Relaxed structures from a DFT study of Ir on Rh's site at the 1/2⟨110⟩ 60° dislocation in Rh (Fm-3m)

They can include metastable forms and reference structures, such as a clean host or a free molecule. Learned potentials proposed many of the starting structures, and made any amorphous part.

The defect in the dipole's cell (IrRh629), relaxed in PBEsol with the first 429 atoms held:
630
Lattice="40.6923 0 -0.6684 1.2043 26.2167 0.6924 0 0 8.0214" pbc="T T T"
Rh 19.523 1.009 -0.283
Rh 21.156 3.115 -0.21
Rh 19.806 7.525 -0.113
Rh 23.121 18.385 0.141
Rh 27.5 18.365 0.097
Rh 2.021 7.829 0.24
Rh 25.531 20.588 0.215
Rh 30.449 20.615 0.274
Rh 27.092 22.721 0.34
Rh 22.22 22.829 0.285
Rh 23.88 24.935 0.37
Rh 31.973 22.773 0.484
Rh 35.343 20.712 0.672
Rh 36.815 22.917 0.705
Rh 2.701 1.299 0.774
Rh 40.088 20.876 0.786
Rh 41.566 23.092 0.764
Rh 7.524 1.367 0.937
Rh 4.237 3.482 0.891
Rh 40.325 14.306 0.942
Rh 38.699 18.637 0.91
Rh 17.13 1.117 1.041
Rh 12.33 1.321 1.006
Rh 9.119 3.534 1.036
Rh 37.264 16.377 1.008
Rh 21.91 0.917 1.071
Rh 18.78 3.206 1.115
Rh 13.991 3.427 1.091
Rh 5.761 5.64 1.101
Rh 34.191 18.426 1.138
Rh 20.435 5.313 1.179
Rh 15.682 5.508 1.171
Rh 10.679 5.668 1.161
Rh 17.535 7.624 1.223
Rh 13.092 7.872 1.235
Rh 8.712 7.89 1.279
Rh 19.139 9.757 1.275
Rh 14.644 9.988 1.295
Rh 10.167 10.113 1.344
Rh 20.701 11.896 1.32
Rh 16.198 12.118 1.341
Rh 4.257 7.856 1.431
Rh 5.706 10.07 1.444
Rh 7.198 12.293 1.428
Rh 11.697 12.292 1.371
Rh 22.263 14.033 1.359
Rh 17.765 14.255 1.383
Rh 13.247 14.443 1.402
Rh 8.709 14.504 1.432
Rh 23.808 16.174 1.398
Rh 19.325 16.389 1.43
Rh 14.805 16.59 1.442
Rh 29.72 18.397 1.384
Rh 2.382 25.305 1.436
Rh 2.685 12.212 1.54
Rh 4.172 14.444 1.496
Rh 1.112 16.556 1.548
Rh 5.676 16.668 1.478
Rh 10.244 16.691 1.451
Rh 25.307 18.332 1.461
Rh 20.916 18.511 1.486
Rh 16.405 18.732 1.489
Rh 2.59 18.792 1.498
Rh 7.199 18.879 1.478
Rh 11.812 18.861 1.483
Rh 22.987 20.644 1.546
Rh 18.137 20.854 1.539
Rh 4.077 21.012 1.474
Rh 13.427 21.012 1.526
Rh 8.749 21.069 1.501
Rh 5.6 23.218 1.488
Rh 7.151 25.407 1.544
Rh 1.209 9.975 1.613
Rh 28.017 20.592 1.568
Rh 24.642 22.739 1.644
Rh 19.818 22.943 1.608
Rh 15.054 23.141 1.586
Rh 10.326 23.24 1.551
Rh 11.919 25.398 1.622
Rh 32.883 20.661 1.745
Rh 29.538 22.744 1.726
Rh 26.279 24.889 1.735
Rh 21.478 25.03 1.687
Rh 16.687 25.248 1.658
Rh 34.413 22.821 1.972
Rh 0.304 1.219 2.051
Rh 1.797 3.434 2.077
Rh 37.731 20.793 2.1
Rh 39.194 23.009 2.075
Rh 40.692 25.222 2.07
Rh 5.11 1.342 2.204
Rh 40.986 18.722 2.196
Rh 9.931 1.367 2.315
Rh 6.673 3.512 2.323
Rh 3.327 5.594 2.303
Rh 41.111 12.137 2.288
Rh 39.531 16.474 2.272
Rh 36.434 18.532 2.334
Rh 19.523 1.009 2.391
Rh 14.732 1.227 2.363
Rh 16.392 3.313 2.441
Rh 11.568 3.517 2.406
Rh 21.156 3.115 2.464
Rh 18.073 5.403 2.511
Rh 13.223 5.612 2.504
Rh 8.193 5.663 2.482
Rh 19.806 7.525 2.561
Rh 15.296 7.746 2.563
Rh 10.905 7.923 2.589
Rh 16.886 9.868 2.619
Rh 31.955 18.4 2.62
Rh 6.492 7.859 2.666
Rh 7.936 10.096 2.723
Rh 12.404 10.082 2.652
Rh 18.446 12.002 2.666
Rh 13.949 12.223 2.691
Rh 9.446 12.31 2.731
Rh 20.013 14.139 2.709
Rh 15.511 14.36 2.73
Rh 4.946 12.263 2.812
Rh 6.442 14.485 2.795
Rh 10.978 14.492 2.751
Rh 21.568 16.268 2.755
Rh 17.072 16.499 2.775
Rh 3.393 16.621 2.843
Rh 7.96 16.694 2.798
Rh 12.528 16.655 2.783
Rh 23.121 18.385 2.815
Rh 27.5 18.365 2.771
Rh 18.676 18.633 2.826
Rh 4.893 18.845 2.82
Rh 14.114 18.809 2.823
Rh 9.506 18.885 2.816
Rh 1.739 20.95 2.801
Rh 6.413 21.054 2.822
Rh 3.238 23.165 2.794
Rh 4.764 25.371 2.82
Rh 2.021 7.829 2.913
Rh 3.464 10.04 2.855
Rh 1.901 14.385 2.884
Rh 25.531 20.588 2.889
Rh 30.449 20.615 2.948
Rh 20.527 20.749 2.879
Rh 15.775 20.943 2.871
Rh 11.086 21.055 2.852
Rh 17.43 23.051 2.935
Rh 7.963 23.243 2.859
Rh 12.687 23.206 2.908
Rh 9.538 25.418 2.928
Rh 27.092 22.721 3.014
Rh 22.22 22.829 2.959
Rh 23.88 24.935 3.044
Rh 19.08 25.14 3.009
Rh 14.3 25.339 2.979
Rh 31.973 22.773 3.157
Rh 35.343 20.712 3.346
Rh 2.701 1.299 3.447
Rh 36.815 22.917 3.379
Rh 41.566 23.092 3.438
Rh 40.088 20.876 3.459
Rh 7.524 1.367 3.611
Rh 4.237 3.482 3.565
Rh 40.325 14.306 3.616
Rh 38.699 18.637 3.584
Rh 21.91 0.917 3.744
Rh 17.13 1.117 3.714
Rh 12.33 1.321 3.679
Rh 9.119 3.534 3.71
Rh 37.264 16.377 3.682
Rh 18.78 3.206 3.788
Rh 13.991 3.427 3.765
Rh 15.682 5.508 3.845
Rh 5.761 5.64 3.775
Rh 10.679 5.668 3.835
Rh 34.191 18.426 3.811
Rh 20.435 5.313 3.852
Rh 17.535 7.624 3.897
Rh 13.092 7.872 3.909
Rh 19.139 9.757 3.949
Rh 8.712 7.89 3.953
Rh 14.644 9.988 3.969
Rh 10.167 10.113 4.018
Rh 20.7 11.896 3.994
Rh 16.198 12.118 4.015
Rh 11.697 12.292 4.044
Rh 22.263 14.033 4.033
Rh 4.257 7.856 4.105
Rh 5.706 10.07 4.117
Rh 7.198 12.293 4.102
Rh 17.765 14.255 4.057
Rh 13.247 14.443 4.076
Rh 8.709 14.504 4.106
Rh 23.808 16.174 4.072
Rh 19.325 16.389 4.104
Rh 14.805 16.59 4.116
Rh 10.244 16.691 4.125
Rh 25.307 18.332 4.135
Rh 29.72 18.397 4.058
Rh 4.077 21.012 4.148
Rh 2.382 25.305 4.11
Rh 2.685 12.212 4.213
Rh 4.172 14.444 4.17
Rh 1.112 16.556 4.222
Rh 5.676 16.668 4.152
Rh 20.916 18.511 4.16
Rh 16.405 18.732 4.162
Rh 2.59 18.792 4.172
Rh 7.199 18.879 4.152
Rh 11.812 18.861 4.156
Rh 22.987 20.644 4.22
Rh 28.017 20.592 4.242
Rh 18.137 20.854 4.213
Rh 13.427 21.012 4.2
Rh 8.749 21.069 4.175
Rh 5.6 23.218 4.161
Rh 10.326 23.24 4.225
Rh 7.151 25.407 4.217
Rh 1.209 9.975 4.286
Rh 24.642 22.739 4.318
Rh 19.818 22.943 4.282
Rh 15.054 23.141 4.26
Rh 16.687 25.248 4.332
Rh 11.919 25.398 4.295
Rh 32.883 20.661 4.419
Rh 29.538 22.744 4.4
Rh 26.279 24.889 4.408
Rh 21.478 25.03 4.36
Rh 34.413 22.821 4.646
Rh 0.304 1.219 4.725
Rh 39.194 23.009 4.749
Rh 40.692 25.222 4.744
Rh 1.797 3.434 4.751
Rh 37.731 20.793 4.774
Rh 5.11 1.342 4.877
Rh 39.531 16.474 4.946
Rh 40.986 18.722 4.87
Rh 14.732 1.227 5.036
Rh 9.931 1.367 4.989
Rh 6.672 3.512 4.996
Rh 3.327 5.594 4.977
Rh 41.111 12.137 4.962
Rh 36.434 18.532 5.008
Rh 19.523 1.009 5.065
Rh 21.156 3.115 5.138
Rh 16.392 3.313 5.115
Rh 11.568 3.517 5.079
Rh 18.073 5.403 5.184
Rh 13.223 5.612 5.177
Rh 8.193 5.663 5.156
Rh 19.806 7.525 5.234
Rh 15.296 7.746 5.237
Rh 6.492 7.859 5.34
Rh 10.905 7.923 5.263
Rh 16.886 9.868 5.293
Rh 12.404 10.082 5.325
Rh 18.446 12.002 5.34
Rh 31.955 18.4 5.294
Rh 7.936 10.096 5.397
Rh 13.949 12.223 5.365
Rh 9.446 12.31 5.404
Rh 20.013 14.139 5.382
Rh 15.511 14.36 5.403
Rh 10.978 14.492 5.425
Rh 21.568 16.268 5.429
Rh 17.072 16.499 5.448
Rh 27.5 18.365 5.445
Rh 3.464 10.04 5.529
Rh 4.946 12.263 5.486
Rh 6.442 14.485 5.469
Rh 3.393 16.621 5.517
Rh 7.96 16.694 5.472
Rh 12.528 16.655 5.456
Rh 23.121 18.385 5.488
Rh 18.676 18.633 5.5
Rh 4.893 18.845 5.494
Rh 14.114 18.809 5.497
Rh 9.506 18.885 5.49
Rh 1.739 20.95 5.475
Rh 15.775 20.943 5.544
Rh 6.413 21.054 5.496
Rh 11.086 21.055 5.526
Rh 3.238 23.165 5.468
Rh 7.963 23.243 5.533
Rh 4.764 25.371 5.494
Rh 2.021 7.829 5.587
Rh 1.901 14.385 5.557
Rh 25.531 20.588 5.563
Rh 30.449 20.615 5.622
Rh 20.527 20.749 5.552
Rh 22.22 22.829 5.633
Rh 17.43 23.051 5.608
Rh 12.687 23.206 5.582
Rh 9.538 25.418 5.602
Rh 27.091 22.721 5.688
Rh 23.88 24.935 5.718
Rh 19.08 25.14 5.682
Rh 14.3 25.339 5.653
Rh 31.973 22.773 5.831
Rh 35.343 20.712 6.02
Rh 2.701 1.299 6.121
Rh 40.088 20.876 6.133
Rh 36.815 22.917 6.052
Rh 41.566 23.092 6.112
Rh 4.237 3.482 6.239
Rh 7.524 1.367 6.284
Rh 40.325 14.306 6.29
Rh 38.699 18.637 6.258
Rh 21.91 0.917 6.418
Rh 17.13 1.117 6.388
Rh 12.33 1.321 6.353
Rh 13.991 3.427 6.438
Rh 9.119 3.534 6.383
Rh 5.761 5.64 6.449
Rh 37.264 16.377 6.356
Rh 18.78 3.206 6.462
Rh 20.435 5.313 6.526
Rh 15.682 5.508 6.518
Rh 10.679 5.668 6.509
Rh 34.191 18.426 6.485
Rh 17.535 7.624 6.571
Rh 8.712 7.89 6.627
Rh 13.092 7.872 6.583
Rh 19.139 9.757 6.622
Rh 14.644 9.988 6.643
Rh 10.167 10.113 6.691
Rh 20.701 11.896 6.667
Rh 16.198 12.118 6.689
Rh 11.697 12.292 6.718
Rh 22.263 14.033 6.706
Rh 17.765 14.255 6.731
Rh 23.808 16.174 6.746
Rh 29.72 18.397 6.731
Rh 4.257 7.856 6.778
Rh 5.706 10.071 6.791
Rh 7.198 12.293 6.775
Rh 4.172 14.444 6.843
Rh 13.247 14.443 6.75
Rh 8.709 14.504 6.78
Rh 19.325 16.389 6.778
Rh 14.805 16.59 6.79
Rh 5.676 16.668 6.826
Rh 10.244 16.691 6.799
Rh 25.307 18.332 6.808
Rh 20.916 18.511 6.834
Rh 16.405 18.732 6.836
Rh 2.59 18.792 6.846
Rh 7.199 18.879 6.826
Rh 11.812 18.861 6.83
Rh 4.077 21.012 6.821
Rh 8.749 21.069 6.848
Rh 5.6 23.218 6.835
Rh 2.382 25.305 6.784
Rh 2.685 12.212 6.887
Rh 1.112 16.556 6.895
Rh 22.987 20.644 6.893
Rh 28.017 20.592 6.915
Rh 18.137 20.854 6.886
Rh 13.427 21.012 6.874
Rh 15.054 23.141 6.934
Rh 10.326 23.24 6.898
Rh 7.151 25.407 6.891
Rh 1.209 9.975 6.96
Rh 24.642 22.739 6.991
Rh 19.818 22.943 6.956
Rh 21.478 25.03 7.035
Rh 16.687 25.248 7.006
Rh 11.919 25.398 6.969
Rh 32.883 20.661 7.092
Rh 29.538 22.743 7.074
Rh 26.279 24.889 7.082
Rh 34.413 22.821 7.319
Rh 0.304 1.219 7.398
Rh 1.797 3.434 7.424
Rh 37.731 20.793 7.447
Rh 39.194 23.009 7.422
Rh 40.692 25.222 7.417
Rh 40.986 18.722 7.544
Rh 5.11 1.342 7.551
Rh 41.111 12.137 7.635
Rh 39.531 16.474 7.62
Rh 14.732 1.227 7.71
Rh 9.931 1.367 7.662
Rh 6.672 3.512 7.67
Rh 3.327 5.594 7.651
Rh 36.434 18.532 7.681
Rh 16.392 3.313 7.788
Rh 11.568 3.517 7.753
Rh 8.193 5.663 7.829
Rh 18.073 5.403 7.858
Rh 13.223 5.612 7.851
Rh 15.296 7.746 7.911
Rh 10.905 7.924 7.936
Rh 6.492 7.859 8.014
Rh 16.886 9.868 7.967
Rh 12.404 10.082 7.999
Rh 18.446 12.002 8.014
Rh 13.949 12.223 8.038
Rh 31.955 18.4 7.967
Rh 7.936 10.096 8.07
Rh 9.446 12.31 8.078
Rh 20.013 14.139 8.057
Rh 15.511 14.36 8.078
Rh 6.442 14.485 8.143
Rh 10.978 14.492 8.1
Rh 21.568 16.268 8.102
Rh 17.072 16.499 8.123
Rh 7.96 16.694 8.146
Rh 12.528 16.655 8.131
Rh 1.739 20.95 8.149
Rh 3.238 23.165 8.142
Rh 3.464 10.04 8.202
Rh 4.946 12.263 8.16
Rh 1.901 14.385 8.232
Rh 3.393 16.621 8.191
Rh 18.676 18.633 8.174
Rh 4.893 18.845 8.168
Rh 14.114 18.809 8.171
Rh 9.506 18.885 8.164
Rh 20.527 20.749 8.227
Rh 15.775 20.943 8.219
Rh 6.413 21.054 8.171
Rh 11.086 21.055 8.2
Rh 7.963 23.243 8.207
Rh 4.764 25.371 8.168
Rh 17.43 23.051 8.283
Rh 12.687 23.206 8.256
Rh 14.3 25.339 8.327
Rh 9.538 25.418 8.276
Rh 19.08 25.14 8.357
Rh 39.64 9.878 -0.3
Rh 29.059 0.848 -0.168
Rh 24.29 0.858 -0.246
Rh 25.885 3.016 -0.175
Rh 22.783 5.244 -0.15
Rh 38.205 7.617 -0.202
Rh 35.099 9.699 -0.171
Rh 36.58 11.948 -0.234
Rh 33.526 14.042 -0.163
Rh 33.828 0.949 -0.06
Rh 30.61 3.037 -0.112
Rh 35.337 3.162 -0.057
Rh 27.461 5.187 -0.125
Rh 32.133 5.245 -0.097
Rh 36.816 5.379 -0.078
Rh 24.398 7.395 -0.107
Rh 29.013 7.377 -0.101
Rh 33.618 7.463 -0.12
Rh 25.966 9.564 -0.076
Rh 30.535 9.584 -0.102
Rh 21.406 9.667 -0.066
Rh 27.502 11.752 -0.057
Rh 32.039 11.811 -0.119
Rh 29.014 13.962 -0.051
Rh 38.6 1.124 0.006
Rh 40.088 3.338 0.003
Rh 22.964 11.813 -0.027
Rh 24.514 13.964 0.006
Rh 26.045 16.142 0.033
Rh 28.686 24.888 0.438
Rh 33.509 24.955 0.602
Rh 0.868 5.543 0.702
Rh 38.302 25.13 0.701
Rh 40.47 7.722 1.048
Rh 38.846 12.043 1.031
Rh 26.671 0.836 1.121
Rh 23.523 3.05 1.141
Rh 37.374 9.78 1.109
Rh 35.794 14.119 1.095
Rh 31.446 0.884 1.229
Rh 28.245 3.011 1.19
Rh 25.124 5.201 1.197
Rh 29.8 5.205 1.227
Rh 34.477 5.301 1.249
Rh 22.096 7.448 1.226
Rh 26.704 7.371 1.234
Ir 31.318 7.409 1.23
Rh 35.919 7.533 1.185
Rh 32.816 9.63 1.207
Rh 34.311 11.872 1.166
Rh 31.266 13.992 1.238
Rh 32.747 16.215 1.195
Rh 36.211 1.032 1.311
Rh 32.972 3.09 1.255
Rh 37.709 3.246 1.306
Rh 39.173 5.462 1.281
Rh 23.683 9.601 1.267
Rh 28.246 9.565 1.252
Rh 25.233 11.764 1.298
Rh 29.769 11.771 1.255
Rh 26.765 13.945 1.319
Rh 28.275 16.16 1.327
Rh 31.1 24.913 1.846
Rh 35.906 25.035 1.999
Rh 24.29 0.858 2.428
Rh 39.64 9.878 2.374
Rh 36.58 11.948 2.44
Rh 38.059 14.211 2.351
Rh 35.003 16.279 2.438
Rh 29.059 0.848 2.505
Rh 25.885 3.016 2.498
Rh 22.783 5.244 2.523
Rh 27.461 5.187 2.548
Rh 38.205 7.617 2.472
Rh 35.099 9.699 2.502
Rh 33.526 14.042 2.511
Rh 33.828 0.949 2.613
Rh 30.61 3.037 2.561
Rh 35.337 3.162 2.617
Rh 32.132 5.246 2.574
Rh 36.816 5.379 2.596
Rh 24.398 7.395 2.567
Rh 29.014 7.377 2.57
Rh 33.619 7.463 2.551
Rh 25.966 9.564 2.599
Rh 30.535 9.584 2.57
Rh 21.406 9.667 2.607
Rh 22.964 11.813 2.647
Rh 27.502 11.751 2.618
Rh 32.039 11.811 2.554
Rh 29.014 13.962 2.622
Rh 30.506 16.185 2.607
Rh 38.601 1.124 2.68
Rh 40.089 3.338 2.676
Rh 24.514 13.964 2.679
Rh 26.045 16.142 2.706
Rh 28.686 24.888 3.112
Rh 33.509 24.955 3.276
Rh 0.868 5.543 3.376
Rh 38.302 25.131 3.375
Rh 40.47 7.722 3.722
Rh 38.846 12.043 3.705
Rh 26.672 0.838 3.795
Rh 23.523 3.05 3.815
Rh 37.374 9.78 3.784
Rh 34.31 11.87 3.84
Rh 35.793 14.117 3.768
Rh 31.446 0.884 3.903
Rh 28.246 3.012 3.863
Rh 32.973 3.088 3.93
Rh 25.124 5.201 3.871
Rh 29.795 5.198 3.905
Rh 34.472 5.304 3.922
Rh 22.097 7.448 3.9
Rh 26.702 7.371 3.909
Rh 31.317 7.409 3.897
Rh 35.92 7.533 3.86
Rh 23.683 9.601 3.94
Rh 28.25 9.562 3.926
Rh 32.82 9.638 3.884
Rh 29.768 11.773 3.93
Rh 31.266 13.992 3.912
Rh 32.747 16.215 3.869
Rh 36.211 1.033 3.985
Rh 37.709 3.246 3.98
Rh 39.173 5.462 3.954
Rh 25.233 11.764 3.972
Rh 26.765 13.945 3.993
Rh 28.275 16.159 4.001
Rh 31.1 24.913 4.519
Rh 35.906 25.035 4.672
Rh 39.64 9.878 5.048
Rh 38.059 14.211 5.025
Rh 24.29 0.858 5.101
Rh 38.208 7.617 5.145
Rh 36.58 11.949 5.114
Rh 35.003 16.279 5.112
Rh 29.059 0.848 5.179
Rh 25.884 3.016 5.172
Rh 30.611 3.037 5.236
Rh 22.783 5.244 5.197
Rh 27.46 5.187 5.222
Rh 32.133 5.243 5.249
Rh 24.395 7.395 5.241
Rh 29.012 7.377 5.245
Rh 33.62 7.463 5.226
Rh 30.535 9.587 5.245
Rh 35.1 9.698 5.176
Rh 32.038 11.812 5.228
Rh 33.526 14.043 5.185
Rh 33.83 0.947 5.287
Rh 35.337 3.162 5.291
Rh 36.816 5.379 5.269
Rh 25.966 9.564 5.272
Rh 21.406 9.667 5.281
Rh 22.964 11.813 5.321
Rh 27.502 11.751 5.291
Rh 29.013 13.966 5.296
Rh 30.506 16.185 5.28
Rh 38.6 1.124 5.354
Rh 40.088 3.338 5.35
Rh 24.514 13.964 5.353
Rh 26.045 16.142 5.38
Rh 28.685 24.888 5.786
Rh 33.509 24.955 5.949
Rh 38.303 25.13 6.048
Rh 0.869 5.543 6.05
Rh 40.47 7.722 6.396
Rh 38.846 12.043 6.379
Rh 35.793 14.117 6.443
Rh 26.672 0.838 6.469
Rh 23.523 3.05 6.489
Rh 28.246 3.012 6.538
Rh 25.123 5.201 6.545
Rh 35.92 7.533 6.532
Rh 37.374 9.78 6.457
Rh 34.31 11.87 6.514
Rh 32.747 16.215 6.543
Rh 31.446 0.884 6.576
Rh 32.973 3.088 6.601
Rh 29.795 5.198 6.57
Rh 34.472 5.305 6.596
Rh 39.173 5.462 6.629
Rh 22.096 7.448 6.574
Rh 26.702 7.371 6.58
Rh 31.317 7.409 6.583
Rh 23.683 9.601 6.615
Rh 28.25 9.562 6.599
Rh 32.82 9.638 6.551
Rh 25.233 11.764 6.646
Rh 29.768 11.773 6.601
Rh 31.266 13.992 6.586
Rh 36.211 1.033 6.659
Rh 37.709 3.246 6.653
Rh 26.765 13.945 6.667
Rh 28.275 16.16 6.675
Rh 31.099 24.913 7.193
Rh 35.906 25.035 7.346
Rh 38.059 14.211 7.699
Rh 35.003 16.28 7.785
Rh 30.506 16.185 7.954

The defect in the perfect supercell (IrRh242), relaxed in PBEsol with the first 39 atoms held:
243
Lattice="20.8401 0 1.3369 11.5778 19.6482 1.3369 0 0 8.0214" pbc="T T T"
Rh 6.947 6.549 1.337
Rh 8.49 8.733 1.337
Rh 7.719 4.366 2.674
Rh 9.262 6.549 2.674
Rh 6.175 8.733 2.674
Rh 10.806 8.733 2.674
Rh 16.981 10.916 2.674
Rh 21.612 10.916 2.674
Rh 18.525 13.099 2.674
Rh 20.068 15.282 2.674
Rh 6.947 6.549 4.011
Rh 8.49 8.733 4.011
Rh 19.296 10.916 4.011
Rh 23.928 10.916 4.011
Rh 20.84 13.099 4.011
Rh 7.719 4.366 5.348
Rh 9.262 6.549 5.348
Rh 6.175 8.733 5.348
Rh 10.806 8.733 5.348
Rh 16.981 10.916 5.348
Rh 21.612 10.916 5.348
Rh 18.525 13.099 5.348
Rh 20.068 15.282 5.348
Rh 6.947 6.549 6.685
Rh 8.49 8.733 6.685
Rh 19.296 10.916 6.685
Rh 23.928 10.916 6.685
Rh 20.84 13.099 6.685
Rh 7.719 4.366 8.021
Rh 9.262 6.549 8.021
Rh 6.175 8.733 8.021
Rh 10.806 8.733 8.021
Rh 16.981 10.916 8.021
Rh 21.612 10.916 8.021
Rh 18.525 13.099 8.021
Rh 20.068 15.282 8.021
Rh 19.296 10.916 9.358
Rh 23.928 10.916 9.358
Rh 20.84 13.099 9.358
Rh 2.317 0.001 1.34
Rh 6.947 0 1.338
Rh 11.578 0 1.338
Rh 16.211 0.001 1.337
Rh 20.838 0.001 1.338
Rh 3.859 2.183 1.338
Rh 8.491 2.183 1.338
Rh 13.121 2.183 1.339
Rh 17.753 2.181 1.338
Rh 5.403 4.367 1.338
Rh 10.034 4.367 1.337
Rh 14.665 4.367 1.339
Rh 11.578 6.55 1.337
Rh 16.209 6.55 1.338
Rh 13.121 8.733 1.338
Rh 10.034 10.916 1.337
Rh 14.665 10.916 1.337
Rh 11.578 13.099 1.338
Rh 13.121 15.282 1.338
Rh 0 0.001 2.676
Rh 4.634 0 2.675
Rh 9.262 0 2.675
Rh 13.891 0.001 2.676
Rh 18.524 0.001 2.67
Rh 1.544 2.183 2.676
Rh 6.175 2.184 2.675
Rh 10.806 2.184 2.675
Rh 15.437 2.184 2.676
Rh 20.07 2.188 2.68
Rh 3.088 4.367 2.675
Rh 12.35 4.367 2.675
Rh 16.98 4.369 2.677
Rh 21.612 4.367 2.675
Rh 4.631 6.55 2.674
Rh 13.893 6.55 2.675
Rh 18.524 6.55 2.675
Rh 23.156 6.55 2.675
Rh 15.437 8.733 2.675
Rh 20.068 8.733 2.675
Rh 24.7 8.733 2.674
Rh 7.719 10.916 2.674
Rh 12.35 10.916 2.675
Rh 26.243 10.916 2.674
Rh 9.263 13.099 2.675
Rh 13.894 13.099 2.674
Rh 23.155 13.099 2.674
Rh 27.787 13.099 2.674
Rh 10.807 15.28 2.676
Rh 15.437 15.282 2.675
Rh 24.699 15.282 2.675
Rh 29.33 15.282 2.675
Rh 12.35 17.466 2.676
Rh 16.981 17.465 2.675
Rh 21.612 17.465 2.674
Rh 26.243 17.466 2.675
Rh 30.873 17.468 2.674
Rh 2.318 0.001 4.011
Rh 6.947 0 4.011
Rh 11.574 0 4.012
Rh 16.209 0.001 4.013
Rh 3.859 2.183 4.012
Rh 8.49 2.183 4.011
Rh 13.121 2.184 4.012
Rh 17.752 2.184 4.013
Rh 5.403 4.367 4.011
Rh 10.034 4.366 4.011
Rh 14.665 4.367 4.012
Rh 19.296 4.368 4.013
Rh 11.578 6.55 4.011
Rh 16.208 6.553 4.012
Rh 20.84 6.551 4.012
Rh 13.121 8.733 4.011
Rh 17.753 8.734 4.011
Rh 22.384 8.733 4.011
Rh 10.034 10.915 4.011
Rh 14.666 10.916 4.011
Rh 11.579 13.096 4.011
Rh 16.209 13.099 4.011
Rh 25.471 13.099 4.011
Rh 13.122 15.282 4.012
Rh 17.753 15.282 4.011
Rh 22.384 15.282 4.011
Rh 27.015 15.282 4.011
Rh 14.665 17.466 4.012
Rh 19.297 17.465 4.011
Rh 23.927 17.465 4.012
Rh 28.556 17.463 4.017
Rh 4.631 0 5.349
Rh 9.262 0 5.348
Rh 13.891 0.001 5.348
Rh 1.544 2.184 5.35
Rh 6.175 2.183 5.349
Rh 10.806 2.183 5.349
Rh 15.437 2.184 5.349
Rh 20.071 2.187 5.346
Rh 3.087 4.367 5.349
Rh 12.35 4.367 5.349
Rh 16.98 4.369 5.348
Rh 21.612 4.368 5.349
Rh 4.632 6.55 5.348
Rh 13.893 6.55 5.349
Rh 18.524 6.55 5.349
Rh 23.156 6.55 5.349
Rh 15.437 8.733 5.348
Rh 20.068 8.733 5.348
Rh 24.7 8.733 5.348
Rh 7.719 10.916 5.348
Rh 12.35 10.916 5.348
Rh 26.243 10.916 5.348
Rh 9.263 13.099 5.348
Rh 13.894 13.099 5.348
Rh 23.156 13.099 5.348
Rh 27.787 13.099 5.348
Rh 10.807 15.281 5.347
Rh 15.437 15.282 5.348
Rh 24.699 15.282 5.348
Rh 29.331 15.282 5.349
Rh 12.35 17.466 5.349
Rh 16.981 17.465 5.349
Rh 21.611 17.465 5.348
Rh 26.242 17.466 5.349
Rh 30.874 17.466 5.349
Rh 18.524 0.001 5.356
Rh 2.316 0.001 6.686
Rh 6.947 0 6.685
Rh 11.578 0 6.686
Rh 16.211 0.001 6.688
Rh 20.837 0.001 6.688
Rh 3.859 2.184 6.686
Rh 8.49 2.183 6.685
Rh 13.121 2.183 6.686
Rh 17.753 2.182 6.688
Rh 5.403 4.367 6.685
Rh 10.034 4.366 6.685
Rh 14.665 4.367 6.686
Rh 19.297 4.367 6.687
Rh 11.578 6.55 6.685
Rh 16.209 6.55 6.686
Rh 20.84 6.55 6.686
Rh 13.122 8.733 6.685
Rh 17.753 8.733 6.685
Rh 22.384 8.733 6.685
Rh 10.034 10.916 6.685
Rh 14.665 10.916 6.685
Rh 11.578 13.099 6.685
Rh 16.209 13.099 6.685
Rh 25.471 13.099 6.685
Rh 13.121 15.282 6.685
Rh 17.753 15.282 6.685
Rh 22.384 15.282 6.685
Rh 27.015 15.282 6.686
Rh 14.666 17.466 6.686
Rh 19.296 17.465 6.685
Rh 23.927 17.466 6.685
Rh 28.556 17.463 6.682
Rh 4.631 0 8.022
Rh 9.262 0 8.022
Rh 13.893 0.001 8.023
Ir 18.524 0.001 8.024
Rh 1.544 2.184 8.023
Rh 6.175 2.183 8.022
Rh 10.806 2.183 8.022
Rh 15.432 2.188 8.024
Rh 20.066 2.181 8.024
Rh 3.087 4.367 8.023
Rh 12.35 4.367 8.022
Rh 16.98 4.367 8.023
Rh 21.613 4.369 8.023
Rh 4.632 6.55 8.022
Rh 13.893 6.55 8.022
Rh 18.524 6.55 8.023
Rh 23.157 6.552 8.022
Rh 15.437 8.733 8.022
Rh 20.068 8.733 8.022
Rh 24.699 8.732 8.022
Rh 7.719 10.916 8.022
Rh 12.35 10.916 8.022
Rh 26.243 10.916 8.022
Rh 9.262 13.099 8.022
Rh 13.894 13.099 8.022
Rh 23.155 13.099 8.022
Rh 27.787 13.1 8.022
Rh 10.806 15.282 8.023
Rh 15.437 15.282 8.022
Rh 24.699 15.282 8.022
Rh 29.33 15.282 8.023
Rh 12.355 17.462 8.023
Rh 16.981 17.465 8.022
Rh 21.612 17.465 8.022
Rh 26.242 17.466 8.023
Rh 30.873 17.468 8.024
Rh 19.296 4.367 9.36
Rh 20.84 6.55 9.359
Rh 17.753 8.733 9.359
Rh 22.384 8.733 9.359
Rh 16.209 13.099 9.359
Rh 25.47 13.098 9.359
Rh 17.753 15.282 9.359
Rh 22.384 15.282 9.359
Rh 27.013 15.28 9.36
Rh 14.666 17.466 9.36
Rh 19.297 17.465 9.359
Rh 23.927 17.465 9.359
Rh 28.56 17.469 9.36
